Relaxed crystal structures

ZnTeO4 (P2/c), relaxed in HSE06:
{"group": "P2/c", "cell": {"a": 4.719, "b": 5.675, "c": 5.038, "beta": 94.69}, "sites": [["Zn", "2e", 0, 0.1515, 0.25], ["Te", "2f", 0.5, 0.6607, 0.25], ["O", "4g", 0.2417, 0.1274, 0.5936], ["O", "4g", 0.2854, 0.3968, 0.0602]]}

InSbO4 (Cmmm), relaxed in HSE06:
{"group": "Cmmm", "cell": {"a": 6.646, "b": 6.977, "c": 3.171}, "sites": [["In", "2a", 0, 0, 0], ["Sb", "2c", 0.5, 0, 0.5], ["O", "4h", 0.2086, 0, 0.5], ["O", "4i", 0, 0.3184, 0]]}

TlAsO4 (I-4), relaxed in HSE06:
{"group": "I-4", "cell": {"a": 5.7, "c": 7.251}, "sites": [["As", "2a", 0, 0, 0], ["Tl", "2c", 0, 0.5, 0.25], ["O", "8g", 0.15, 0.1988, 0.1254]]}

SnGeO4 (I-4), relaxed in HSE06:
{"group": "I-4", "cell": {"a": 5.449, "c": 7.889}, "sites": [["Ge", "2a", 0, 0, 0], ["Sn", "2c", 0, 0.5, 0.25], ["O", "8g", 0.1353, 0.2318, 0.1199]]}

GaSbO4 (P21/c), relaxed in HSE06:
{"group": "P2_1/c", "cell": {"a": 5.512, "b": 4.626, "c": 5.543, "beta": 113.7}, "sites": [["Ga", "2a", 0, 0, 0], ["Sb", "2d", 0.5, 0, 0.5], ["O", "4e", 0.8429, 0.3086, 0.1537], ["O", "4e", 0.3475, 0.3014, 0.6536]]}
